Relaxed structures from a DFT study of interstitial H in amorphous In-Ga oxide (In:Ga = 1:1)

They can include metastable forms and reference structures, such as a clean host or a free molecule. Learned potentials proposed many of the starting structures, and made any amorphous part.

A periodic cell (Ga36HIn36O108, charge -1), relaxed in r2SCAN:
181
Lattice="13.2311 0 0 0 13.2311 0 0 0 13.2311" pbc="T T T"
O 5.031 1.364 0.01
O 8.252 9.679 0.021
In 3.023 0.567 0.18
O 6.673 3.986 0.152
O 6.884 6.778 0.207
In 4.892 10.551 0.235
In 11.242 1.063 0.308
Ga 1.059 3.125 0.277
O 9.141 5.01 0.336
In 11.008 4.22 0.846
O 4.303 8.628 0.824
O 1.84 4.638 1.018
O 12.425 5.633 1.041
O 12.636 2.613 1.079
O 4.454 5.901 1.144
O 9.29 11.85 1.112
Ga 0.287 9.036 1.197
H 1.88 12.284 1.181
O 1.816 7.637 1.293
Ga 7.654 5.178 1.367
O 6.19 11.609 1.43
In 6.009 2.529 1.544
O 12.338 13.057 1.513
O 1.92 1.726 1.561
O 11.929 10.123 1.569
O 9.773 1.355 1.899
In 5.664 7.463 1.94
Ga 3.386 4.704 2.016
In 7.9 10.409 1.99
Ga 3.015 8.782 2.332
O 3.997 0.182 2.448
In 0.701 5.998 2.41
O 4.228 3.151 2.455
Ga 9.335 12.922 2.609
O 7.234 3.863 2.733
O 12.829 7.9 2.712
Ga 11.085 8.711 2.741
O 1.404 9.759 2.655
O 3.935 10.412 2.696
Ga 12.111 11.595 2.734
In 0.14 1.196 2.761
O 7.192 6.355 2.784
O 9.347 9.241 2.848
In 2.366 11.819 2.814
Ga 5.776 12.759 2.826
O 10.393 4.051 2.864
O 6.612 1.192 3.066
Ga 3.254 1.76 3.214
O 6.648 9.014 3.174
Ga 10.304 2.326 3.406
O 10.332 6.963 3.374
O 2.472 5.382 3.48
O 7.886 12.084 3.463
O 4.088 7.824 3.601
O 0.417 12.289 3.643
O 10.677 12.325 3.719
Ga 10.966 5.393 4.013
In 8.455 7.705 3.995
O 1.608 2.081 4.07
O 12.81 5.4 4.117
Ga 0.344 8.958 4.129
O 11.889 9.94 4.091
O 11.865 1.74 4.2
Ga 6.672 4.97 4.151
In 5.112 9.84 4.363
O 9.179 1.498 4.626
O 5.459 12.004 4.551
Ga 7.347 1.784 4.731
O 4.894 5.098 4.745
Ga 3.462 6.373 4.682
O 1.462 7.455 4.805
O 4.237 1.611 4.933
O 2.679 12.359 4.875
O 7.727 6.084 5.232
In 10.922 0.238 5.501
O 6.865 3.439 5.474
Ga 0.026 6.435 5.536
O 1.086 9.943 5.461
In 7.525 11.946 5.523
Ga 4.216 13.072 5.547
Ga 1.068 11.76 5.565
O 10.537 4.778 5.683
O 9.269 8.703 5.731
Ga 1.393 2.637 5.765
O 12.174 7.956 5.899
In 10.983 9.926 5.934
In 4.707 3.391 6.033
O 6.903 0.617 6.111
O 3.959 9.664 6.081
O 6.782 10.086 6.168
O 12.637 12.361 6.154
O 0.112 3.77 6.379
O 9.545 11.863 6.394
In 8.599 4.736 6.495
O 3.42 6.772 6.519
In 2.24 8.572 6.537
O 2.716 3.532 6.734
O 1.477 1.232 7.035
In 11.432 3.341 7.019
Ga 8.069 8.917 7.046
O 11.624 1.249 7.325
O 9.388 2.975 7.3
O 0.398 6.417 7.324
O 4.483 12.832 7.347
Ga 13.212 0.252 7.534
O 1.558 11.56 7.491
In 5.244 9.4 7.616
Ga 12.593 8.003 7.747
O 6.725 7.98 7.836
O 11.959 9.934 7.787
O 4.676 2.441 8.008
In 6.118 0.759 8.146
Ga 2.809 2.047 8.24
In 0.887 4.593 8.197
O 8.756 5.824 8.221
Ga 9.051 11.685 8.227
Ga 3.873 6.291 8.28
O 1.063 8.839 8.27
O 5.449 5.288 8.412
O 8.912 9.808 8.402
O 7.329 12.223 8.511
Ga 0.289 10.768 8.716
In 3.163 12.007 8.775
O 7.086 2.527 8.877
O 12.06 4.302 8.86
O 3.964 8.086 8.886
Ga 8.905 2.631 9.002
O 11.358 7.612 9.049
O 13.064 12.589 9.141
O 2.541 5.427 9.167
In 7.134 6.534 9.319
O 4.835 10.562 9.31
O 1.632 2.94 9.438
Ga 5.75 3.717 9.385
O 10.387 11.666 9.418
O 2.653 0.646 9.525
In 10.654 9.53 9.635
O 9.461 1.016 9.697
In 10.235 5.983 9.699
In 11.373 0.1 10.097
O 1.958 10.84 10.105
O 9.628 3.834 10.184
O 5.591 0.289 10.268
In 1.635 8.637 10.276
O 12.837 9.713 10.31
In 6.39 11.607 10.377
O 8.778 7.463 10.496
Ga 4.762 8.876 10.529
O 6.972 4.784 10.667
Ga 1.322 1.273 10.752
O 12.668 1.603 10.769
O 4.763 3.123 10.821
In 11.849 3.542 10.869
O 5.93 7.434 10.862
In 2.534 4.162 10.969
Ga 8.724 0.497 11.327
Ga 5.66 1.642 11.535
O 11.228 5.506 11.454
O 1.339 6.994 11.451
O 8.064 12.03 11.526
O 3.274 8.874 11.579
O 5.938 9.962 11.662
O 10.604 10.164 11.742
O 7.568 1.819 11.842
O 3.734 5.609 11.757
O 0.451 4.219 11.909
Ga 1.903 11.404 11.902
In 8.494 3.76 11.978
In 7.613 8.199 12.037
O 1.351 13.138 12.03
O 10.377 13.132 12.043
Ga 12.356 9.779 12.129
O 2.214 2.338 12.151
In 5.675 5.458 12.227
In 12.886 6.281 12.351
O 10.518 2.82 12.543
Ga 9.32 11.145 12.642
O 3.594 11.841 12.587
In 2.992 7.17 12.857
O 0.785 10.28 12.865
O 12.453 8.21 13.067

A periodic cell (Ga36HIn36O108, charge -1), relaxed in HSE06:
181
Lattice="13.2311 0 0 0 13.2311 0 0 0 13.2311" pbc="T T T"
O 5.029 1.37 0.005
O 8.203 9.671 0.008
O 6.654 3.976 0.149
In 3.026 0.579 0.18
O 6.859 6.755 0.211
In 4.904 10.551 0.213
In 11.248 1.085 0.304
Ga 1.057 3.138 0.276
O 9.125 4.987 0.345
In 11.007 4.233 0.846
O 4.322 8.64 0.826
O 12.43 5.632 1.029
O 12.643 2.614 1.071
O 1.818 4.628 1.068
O 9.28 11.816 1.099
O 4.442 5.911 1.17
Ga 0.288 9.033 1.177
H 1.865 12.288 1.192
O 1.827 7.643 1.277
Ga 7.629 5.171 1.359
O 6.18 11.578 1.443
In 5.987 2.53 1.549
O 12.346 13.074 1.494
O 1.925 1.718 1.562
O 11.944 10.12 1.592
O 9.777 1.327 1.887
Ga 3.375 4.717 2.036
In 5.656 7.453 1.953
In 7.896 10.389 1.995
Ga 3.026 8.776 2.32
O 3.996 0.181 2.444
In 0.692 6.001 2.417
O 4.212 3.155 2.457
O 1.413 9.756 2.63
Ga 9.346 12.893 2.588
In 0.147 1.193 2.747
O 7.213 3.861 2.72
O 12.84 7.896 2.678
Ga 11.092 8.696 2.745
O 3.92 10.403 2.72
Ga 12.129 11.614 2.699
O 7.185 6.347 2.785
O 9.335 9.167 2.772
In 2.374 11.818 2.812
Ga 5.767 12.755 2.815
O 10.417 4.028 2.861
O 6.608 1.183 3.052
Ga 3.245 1.755 3.205
O 6.64 9.005 3.182
Ga 10.305 2.299 3.39
O 10.35 6.949 3.408
O 2.471 5.419 3.496
O 7.9 12.066 3.453
O 4.083 7.819 3.602
O 0.423 12.272 3.625
O 10.691 12.298 3.691
Ga 10.975 5.367 4.017
In 8.461 7.677 3.972
O 1.606 2.066 4.07
O 12.813 5.418 4.13
Ga 0.375 8.983 4.076
O 11.877 9.858 4.119
O 11.861 1.7 4.165
Ga 6.682 4.943 4.159
In 5.11 9.844 4.357
O 5.462 12 4.539
O 9.178 1.486 4.61
Ga 7.35 1.77 4.721
Ga 3.499 6.364 4.693
O 4.908 5.088 4.762
O 1.391 7.491 4.826
O 4.231 1.597 4.92
O 2.683 12.35 4.872
O 7.751 6.053 5.216
In 10.933 0.202 5.474
O 6.854 3.416 5.457
O 1.056 9.946 5.46
In 7.534 11.953 5.504
Ga 4.223 13.065 5.542
Ga 13.224 6.451 5.562
Ga 1.081 11.758 5.575
O 10.557 4.763 5.688
O 9.212 8.717 5.698
Ga 1.403 2.624 5.764
In 4.714 3.357 6.014
O 12.066 7.866 6.031
In 11.001 9.767 5.957
O 6.889 0.607 6.1
O 3.963 9.625 6.065
O 12.678 12.399 6.145
O 6.769 10.123 6.187
O 0.122 3.745 6.388
O 9.519 11.915 6.383
In 8.642 4.779 6.518
O 3.392 6.778 6.514
In 2.217 8.585 6.529
O 2.736 3.508 6.721
O 1.482 1.231 7.045
In 11.44 3.34 7.033
Ga 8.052 8.957 7.043
O 11.604 1.258 7.278
O 9.393 3.027 7.329
O 0.403 6.391 7.343
O 4.476 12.848 7.346
Ga 13.19 0.296 7.523
O 1.592 11.507 7.496
In 5.23 9.405 7.609
Ga 12.603 7.952 7.83
O 11.974 9.932 7.792
O 6.732 8.019 7.86
O 4.69 2.441 7.997
In 6.124 0.759 8.142
Ga 2.826 2.041 8.237
In 0.899 4.57 8.195
O 8.75 5.858 8.244
Ga 9.063 11.715 8.202
Ga 3.861 6.298 8.276
O 1.068 8.812 8.288
O 5.441 5.304 8.433
O 8.965 9.83 8.359
O 7.346 12.245 8.534
Ga 0.293 10.784 8.698
In 3.164 12.013 8.775
O 7.088 2.523 8.884
O 12.101 4.25 8.864
O 3.984 8.089 8.875
Ga 8.904 2.655 9.019
O 11.351 7.637 9.132
O 13.058 12.604 9.11
O 2.544 5.418 9.166
In 7.104 6.544 9.323
O 4.84 10.573 9.291
O 1.667 2.94 9.44
Ga 5.754 3.717 9.379
O 10.389 11.706 9.405
O 2.658 0.644 9.521
In 10.687 9.595 9.614
O 9.488 1.052 9.711
In 10.18 6.032 9.762
In 11.388 0.118 10.105
O 1.97 10.858 10.123
O 9.617 3.866 10.202
O 5.601 0.294 10.271
In 1.623 8.678 10.3
O 12.844 9.757 10.308
In 6.397 11.622 10.366
O 8.719 7.434 10.531
Ga 4.76 8.891 10.513
O 12.685 1.619 10.75
O 6.961 4.79 10.673
Ga 1.338 1.292 10.752
O 4.775 3.123 10.815
In 11.86 3.558 10.867
O 5.91 7.444 10.874
In 2.533 4.168 10.967
Ga 8.744 0.502 11.323
O 11.251 5.518 11.443
Ga 5.672 1.648 11.534
O 1.333 7.033 11.462
O 8.075 12.04 11.517
O 3.281 8.873 11.57
O 5.923 9.991 11.638
O 10.597 10.176 11.73
O 7.582 1.82 11.838
O 3.718 5.587 11.807
O 0.464 4.238 11.907
Ga 1.9 11.423 11.916
In 8.489 3.758 11.983
O 1.378 13.162 12.033
O 10.399 13.167 12.037
In 7.577 8.175 12.056
Ga 12.345 9.79 12.121
O 2.214 2.359 12.156
In 5.665 5.438 12.221
In 12.894 6.291 12.349
O 10.54 2.845 12.546
Ga 9.286 11.115 12.634
O 3.579 11.839 12.629
In 2.998 7.188 12.847
O 0.769 10.294 12.856
O 12.45 8.222 13.05

A periodic cell (Ga36In36O108), relaxed in r2SCAN:
180
Lattice="13.2311 0 0 0 13.2311 0 0 0 13.2311" pbc="T T T"
O 5.101 1.3 0.018
In 3.072 0.724 0.124
O 6.753 3.861 0.18
O 6.839 6.647 0.158
O 3.065 11.758 0.232
In 11.191 1.084 0.289
Ga 1.025 3.125 0.275
O 9.158 5.047 0.323
In 4.769 10.605 0.434
In 11.01 4.227 0.857
O 4.281 8.591 0.855
O 1.832 4.633 0.986
O 12.398 5.665 1.037
O 12.611 2.629 1.087
O 4.452 5.801 1.097
O 9.246 11.81 1.084
Ga 0.267 9.054 1.199
O 1.801 7.614 1.286
Ga 7.673 5.133 1.368
O 12.303 13.06 1.42
O 1.876 1.674 1.528
O 6.181 11.653 1.487
In 6.037 2.487 1.594
O 11.877 10.096 1.553
O 9.721 1.338 1.885
In 5.652 7.408 1.902
Ga 3.364 4.649 2.017
In 7.859 10.396 1.995
O 4.191 3.071 2.405
In 0.701 6.004 2.379
Ga 2.998 8.736 2.358
O 3.902 0.118 2.496
O 1.424 9.784 2.601
Ga 12.131 11.601 2.648
Ga 9.332 12.886 2.585
In 0.107 1.19 2.721
O 12.839 7.925 2.73
Ga 11.078 8.728 2.746
O 3.971 10.37 2.739
O 7.236 3.843 2.763
O 7.19 6.334 2.755
O 9.333 9.243 2.828
O 10.354 4.051 2.86
In 2.426 11.758 2.859
Ga 5.749 12.748 2.893
O 6.556 1.177 3.136
O 6.642 8.979 3.153
Ga 3.233 1.726 3.261
O 10.333 6.97 3.347
Ga 10.265 2.318 3.384
O 0.51 12.331 3.395
O 2.46 5.343 3.466
O 7.906 12.07 3.491
O 4.101 7.776 3.586
O 10.718 12.342 3.671
Ga 10.955 5.398 3.993
In 8.45 7.698 3.964
O 1.585 2.079 4.051
O 12.803 5.381 4.069
O 11.897 10.006 4.075
O 11.844 1.747 4.16
Ga 6.659 4.975 4.153
Ga 0.281 8.934 4.203
In 5.16 9.794 4.404
O 9.169 1.494 4.628
O 5.447 11.998 4.601
O 4.872 5.077 4.722
Ga 3.428 6.363 4.68
Ga 7.348 1.797 4.771
O 1.529 7.419 4.792
O 2.682 12.383 4.925
O 4.218 1.617 4.965
O 7.718 6.096 5.211
O 1.202 9.934 5.401
In 10.945 0.237 5.456
O 6.857 3.454 5.5
Ga 0.066 6.405 5.472
In 7.532 11.965 5.55
Ga 4.228 13.082 5.606
O 10.53 4.826 5.679
O 9.294 8.693 5.699
Ga 1.201 11.707 5.739
Ga 1.398 2.611 5.754
O 12.296 8.016 5.752
In 10.936 10 5.894
In 4.703 3.41 6.048
O 6.885 0.628 6.138
O 3.986 9.642 6.095
O 6.785 10.093 6.138
O 12.759 12.412 6.072
O 0.104 3.749 6.334
O 9.581 11.871 6.395
In 8.584 4.756 6.491
O 3.443 6.75 6.535
In 2.274 8.546 6.559
O 2.704 3.527 6.74
In 11.415 3.35 6.962
Ga 8.063 8.913 6.987
O 1.484 1.239 7.059
O 11.604 1.249 7.269
O 9.379 2.978 7.257
O 0.344 6.409 7.263
O 4.447 12.899 7.411
Ga 13.191 0.3 7.509
In 5.252 9.368 7.649
O 1.628 11.427 7.581
O 6.726 7.932 7.724
Ga 12.594 8.027 7.653
O 11.957 9.922 7.718
O 4.692 2.528 8.065
In 0.868 4.602 8.131
In 6.11 0.792 8.172
O 8.725 5.824 8.226
Ga 2.818 2.108 8.255
Ga 3.873 6.336 8.324
O 1.053 8.81 8.273
Ga 9.072 11.688 8.251
O 8.873 9.811 8.355
O 5.45 5.352 8.509
O 7.351 12.26 8.516
Ga 0.224 10.722 8.711
O 12.038 4.311 8.815
O 7.11 2.543 8.901
O 11.357 7.59 8.928
O 3.936 8.127 8.923
In 3.158 12.032 8.879
Ga 8.933 2.578 8.957
O 2.453 5.527 9.124
O 13.068 12.561 9.073
In 7.148 6.633 9.33
O 4.856 10.598 9.278
Ga 5.793 3.757 9.406
O 10.421 11.58 9.429
O 2.663 0.716 9.526
O 1.639 3.026 9.454
O 9.496 0.95 9.624
In 10.291 5.931 9.591
In 10.532 9.399 9.648
In 11.409 0.043 10.089
O 9.66 3.778 10.136
O 5.569 0.331 10.287
In 1.637 8.592 10.277
O 12.829 9.691 10.298
O 2.027 10.869 10.276
O 8.961 7.554 10.447
In 6.385 11.655 10.38
Ga 4.736 9.046 10.611
Ga 1.364 1.401 10.739
O 12.693 1.597 10.718
O 7.066 4.923 10.717
In 11.814 3.517 10.829
O 6.124 7.824 10.773
O 4.987 3.219 10.974
In 2.294 4.445 10.986
Ga 8.781 0.46 11.28
O 11.193 5.503 11.399
O 1.344 6.864 11.429
O 8.095 12.005 11.483
Ga 5.784 1.655 11.561
O 3.791 5.704 11.622
O 3.217 8.826 11.611
O 10.523 10.068 11.749
O 7.668 1.8 11.819
O 5.542 10.36 11.772
In 8.55 3.783 11.945
O 0.344 4.215 11.931
O 1.517 0.015 12.005
Ga 1.818 11.446 12.046
O 10.421 13.129 12.004
O 2.24 2.488 12.132
In 7.796 7.987 12.094
Ga 12.293 9.786 12.108
In 5.611 5.179 12.267
In 12.818 6.297 12.334
O 10.521 2.843 12.536
Ga 9.242 11.06 12.636
In 3.019 7.141 12.878
O 0.609 10.402 12.931
O 12.483 8.218 13.035
O 8.096 9.645 13.219

A periodic cell (Ga36HIn36O108, charge +1), relaxed in r2SCAN:
181
Lattice="13.2311 0 0 0 13.2311 0 0 0 13.2311" pbc="T T T"
O 5.092 1.362 -0.001
Ga 0.891 3.388 0.083
O 6.714 3.951 0.148
O 8.29 9.657 0.06
O 6.866 6.795 0.245
In 11.268 1.111 0.328
O 9.102 5.105 0.312
In 4.891 10.535 0.37
In 10.947 4.379 0.849
O 4.294 8.562 0.822
O 12.556 5.564 0.919
O 1.869 4.591 1.036
H 0.89 13.121 0.956
O 12.847 2.5 1.093
O 9.298 11.857 1.118
Ga 0.245 9.143 1.208
O 4.651 5.699 1.292
O 1.817 7.594 1.304
Ga 7.625 5.217 1.382
O 6.239 11.659 1.434
O 1.663 0.243 1.456
In 6.015 2.556 1.574
O 11.853 10.12 1.64
O 12.28 13.034 1.554
O 9.797 1.371 1.921
Ga 3.403 4.629 2.048
In 5.63 7.431 2.009
In 7.901 10.416 2.01
O 1.541 9.994 2.241
O 4.083 2.946 2.32
Ga 2.991 8.83 2.288
In 0.746 6.023 2.393
O 4.016 0.141 2.535
Ga 9.354 12.926 2.609
O 7.211 3.895 2.745
O 4.014 10.441 2.673
O 7.235 6.389 2.821
O 12.895 7.972 2.757
Ga 11.062 8.745 2.781
Ga 12.084 11.561 2.799
In 2.422 11.852 2.813
In 0.088 1.157 2.854
O 10.39 4.111 2.852
Ga 5.846 12.75 2.876
O 9.334 9.322 2.964
O 6.549 1.243 3.145
O 6.631 9.019 3.187
O 10.337 7 3.323
Ga 10.285 2.389 3.404
Ga 3.478 1.663 3.481
O 2.483 5.295 3.493
O 7.873 12.146 3.484
O 4.025 7.854 3.61
O 0.423 12.242 3.634
O 10.662 12.331 3.778
O 1.698 2.081 3.947
O 12.826 5.362 4.021
Ga 10.995 5.458 4.012
In 8.463 7.742 4.04
O 11.859 1.815 4.226
Ga 6.693 5.015 4.173
O 11.829 9.91 4.205
In 5.103 9.817 4.386
Ga 0.053 8.651 4.466
O 9.187 1.562 4.643
O 5.464 11.993 4.596
O 4.897 5.087 4.725
Ga 3.424 6.363 4.679
Ga 7.35 1.808 4.79
O 1.519 7.226 4.918
O 2.646 12.402 4.89
O 4.311 1.593 5.13
O 1.219 9.846 5.204
O 7.752 6.115 5.267
In 10.882 0.321 5.519
O 6.9 3.481 5.515
Ga 1.016 11.656 5.476
Ga 0.168 6.043 5.639
In 7.485 11.961 5.555
Ga 4.21 12.99 5.617
Ga 1.437 2.72 5.67
O 10.579 4.812 5.677
O 12.289 7.696 5.777
O 9.291 8.727 5.793
In 10.796 10.226 5.938
In 4.788 3.491 6.147
O 3.958 9.737 6.122
O 12.574 12.309 6.096
O 6.939 0.64 6.173
O 6.781 10.093 6.197
O 0.199 3.976 6.272
O 9.499 11.944 6.438
In 8.636 4.758 6.512
O 3.554 6.805 6.532
In 2.287 8.539 6.476
O 2.75 3.546 6.711
O 1.434 1.324 6.951
In 11.493 3.366 6.968
Ga 8.054 8.925 7.082
O 11.701 1.292 7.253
O 9.443 3.002 7.308
Ga 0.022 0.211 7.444
O 0.43 6.393 7.445
O 1.493 11.572 7.399
O 4.513 12.777 7.396
Ga 12.56 7.968 7.639
In 5.235 9.429 7.656
O 11.936 9.882 7.653
O 6.695 7.998 7.87
O 4.69 2.459 8.05
O 1.037 8.88 8.133
In 6.11 0.777 8.19
Ga 2.814 2.057 8.173
In 0.915 4.593 8.31
O 8.708 5.812 8.26
Ga 3.907 6.318 8.291
Ga 9.019 11.742 8.301
O 5.47 5.284 8.398
O 8.871 9.86 8.429
Ga 0.227 10.749 8.636
O 7.307 12.261 8.576
In 3.114 11.986 8.725
O 12.113 4.213 8.829
O 7.104 2.537 8.931
O 11.305 7.607 8.945
Ga 8.932 2.631 8.996
O 3.87 8.111 8.95
O 13.084 12.6 9.081
O 2.636 5.386 9.199
O 10.464 11.674 9.349
O 2.634 0.644 9.425
Ga 5.787 3.753 9.426
In 7.102 6.568 9.356
O 4.854 10.56 9.369
O 1.695 2.928 9.465
In 10.645 9.526 9.576
O 9.495 1.005 9.669
In 10.175 6.042 9.713
O 1.961 10.826 10.042
In 11.42 0.102 10.088
In 1.766 8.613 10.068
O 9.636 3.831 10.206
O 12.817 9.7 10.198
O 5.566 0.304 10.323
In 6.396 11.633 10.443
O 8.748 7.492 10.512
Ga 4.768 8.962 10.603
Ga 1.316 1.296 10.667
O 6.938 4.829 10.714
O 12.684 1.631 10.781
In 11.808 3.561 10.839
O 4.778 3.147 10.861
O 5.899 7.496 10.892
In 2.682 4.132 10.965
Ga 8.783 0.493 11.32
O 1.324 7.085 11.343
O 11.218 5.549 11.422
Ga 5.753 1.677 11.539
O 8.131 12.024 11.514
O 3.224 8.998 11.584
O 0.466 4.326 11.747
O 10.6 10.162 11.693
O 7.635 1.825 11.835
O 5.915 10.031 11.765
O 3.7 5.636 11.894
Ga 1.915 11.352 11.854
O 1.491 13.146 11.892
In 8.486 3.796 11.986
Ga 12.368 9.794 12.014
O 10.442 13.191 12.038
In 7.599 8.204 12.078
O 2.17 2.382 12.253
In 5.649 5.468 12.328
In 12.874 6.387 12.251
O 10.596 2.907 12.617
Ga 9.341 11.11 12.661
In 2.902 7.286 12.792
O 0.641 10.47 12.832
O 3.44 11.762 12.878
O 12.484 8.275 13.059
In 3.135 0.632 13.19

A periodic cell (Ga36HIn36O108, charge +1), relaxed in HSE06:
181
Lattice="13.2311 0 0 0 13.2311 0 0 0 13.2311" pbc="T T T"
O 8.253 9.635 0.05
Ga 0.901 3.391 0.081
O 6.694 3.925 0.154
In 11.293 1.136 0.329
O 9.066 5.094 0.317
O 6.831 6.767 0.252
In 4.875 10.536 0.365
In 10.923 4.429 0.843
O 4.298 8.559 0.825
O 12.552 5.573 0.913
H 0.901 13.11 0.967
O 12.889 2.469 1.084
O 1.855 4.573 1.076
O 9.281 11.819 1.102
Ga 0.234 9.146 1.21
O 4.674 5.658 1.332
O 1.822 7.578 1.296
O 1.682 0.226 1.449
Ga 7.586 5.204 1.385
O 6.224 11.622 1.454
O 12.299 13.038 1.537
In 5.992 2.548 1.588
O 11.855 10.114 1.662
O 9.801 1.347 1.901
In 5.608 7.412 2.024
In 7.891 10.394 2.009
Ga 3.394 4.621 2.071
O 1.551 9.991 2.205
O 4.075 2.937 2.343
Ga 2.986 8.818 2.28
In 0.743 6.021 2.393
O 4.018 0.124 2.554
Ga 9.358 12.902 2.577
O 7.187 3.891 2.743
O 3.997 10.428 2.683
In 0.106 1.152 2.836
O 10.415 4.095 2.842
O 7.22 6.381 2.826
O 12.902 7.976 2.765
Ga 11.062 8.743 2.799
Ga 12.1 11.574 2.778
In 2.422 11.839 2.812
O 9.315 9.272 2.927
Ga 5.841 12.739 2.875
O 6.558 1.226 3.134
O 6.617 9.005 3.192
O 10.345 6.987 3.339
Ga 10.29 2.368 3.377
Ga 3.47 1.64 3.485
O 2.48 5.313 3.504
O 7.886 12.128 3.474
O 4.013 7.844 3.605
O 0.435 12.232 3.619
O 10.67 12.327 3.745
O 1.697 2.062 3.958
Ga 11.002 5.44 4.013
O 12.83 5.378 4.029
In 8.464 7.711 4.026
O 11.863 1.787 4.179
Ga 6.687 4.994 4.183
O 11.803 9.891 4.226
In 5.096 9.812 4.37
Ga 0.042 8.648 4.481
O 9.199 1.562 4.632
O 5.475 11.976 4.593
O 4.897 5.084 4.749
Ga 3.424 6.362 4.695
Ga 7.362 1.794 4.785
O 1.507 7.231 4.947
O 2.657 12.386 4.889
O 4.317 1.569 5.123
O 1.217 9.846 5.191
O 7.765 6.087 5.255
In 10.902 0.302 5.475
O 6.89 3.457 5.504
Ga 1.031 11.654 5.483
In 7.499 11.953 5.534
Ga 4.221 12.971 5.615
Ga 1.434 2.713 5.675
O 10.59 4.811 5.682
Ga 0.16 6.051 5.653
O 12.285 7.705 5.8
O 9.255 8.708 5.782
In 10.77 10.166 5.952
In 4.789 3.453 6.119
O 3.981 9.699 6.108
O 12.615 12.342 6.082
O 6.955 0.619 6.165
O 6.789 10.118 6.227
O 0.205 3.967 6.28
O 9.512 11.921 6.415
In 8.661 4.792 6.532
O 3.532 6.808 6.543
In 2.284 8.556 6.47
O 2.767 3.518 6.697
O 1.427 1.328 6.959
In 11.491 3.374 6.979
Ga 8.046 8.938 7.09
O 11.678 1.306 7.192
O 9.444 3.051 7.339
Ga 13.224 0.253 7.429
O 1.527 11.519 7.401
O 4.515 12.786 7.397
O 0.373 6.363 7.464
O 11.946 9.893 7.642
Ga 12.557 7.96 7.662
In 5.235 9.432 7.656
O 6.698 8.02 7.894
O 4.706 2.463 8.037
O 1.037 8.854 8.131
In 6.121 0.781 8.186
Ga 2.827 2.063 8.165
In 0.908 4.585 8.318
O 8.695 5.828 8.285
Ga 3.892 6.33 8.3
Ga 9.028 11.751 8.278
O 5.455 5.312 8.45
O 8.913 9.87 8.404
Ga 0.237 10.763 8.619
O 7.333 12.289 8.599
In 3.112 12 8.721
O 12.136 4.159 8.836
O 7.105 2.542 8.941
Ga 8.933 2.658 9.018
O 11.277 7.639 8.955
O 3.864 8.126 8.951
O 13.073 12.615 9.045
O 2.617 5.399 9.203
O 10.461 11.711 9.342
O 2.635 0.652 9.409
Ga 5.786 3.756 9.428
In 7.077 6.574 9.373
O 4.874 10.57 9.354
O 1.726 2.94 9.462
In 10.681 9.581 9.556
O 9.521 1.043 9.687
In 10.145 6.087 9.746
O 1.976 10.836 10.044
In 11.433 0.12 10.095
In 1.791 8.632 10.052
O 9.627 3.858 10.235
O 12.818 9.738 10.184
O 5.579 0.318 10.324
In 6.404 11.657 10.446
O 8.704 7.452 10.55
Ga 4.776 9 10.601
Ga 1.328 1.319 10.657
O 6.917 4.836 10.74
O 12.698 1.651 10.752
In 11.809 3.578 10.847
O 4.779 3.151 10.861
O 5.893 7.534 10.899
In 2.684 4.144 10.962
Ga 8.807 0.502 11.325
O 1.315 7.131 11.34
O 11.248 5.576 11.397
Ga 5.759 1.684 11.544
O 8.149 12.036 11.511
O 3.23 9.008 11.575
O 10.598 10.165 11.682
O 7.643 1.826 11.835
O 0.476 4.34 11.755
O 5.889 10.087 11.764
O 3.678 5.63 11.942
Ga 1.908 11.363 11.853
O 1.514 13.162 11.87
O 10.472 0.011 12.034
In 8.464 3.8 11.989
Ga 12.369 9.8 12.003
In 7.577 8.162 12.102
O 2.176 2.394 12.243
In 12.889 6.397 12.251
In 5.623 5.433 12.351
O 10.632 2.943 12.636
Ga 9.31 11.069 12.651
In 2.891 7.316 12.773
O 0.624 10.491 12.818
O 3.424 11.762 12.891
O 12.495 8.286 13.05
In 3.127 0.631 13.168
O 5.075 1.365 13.227
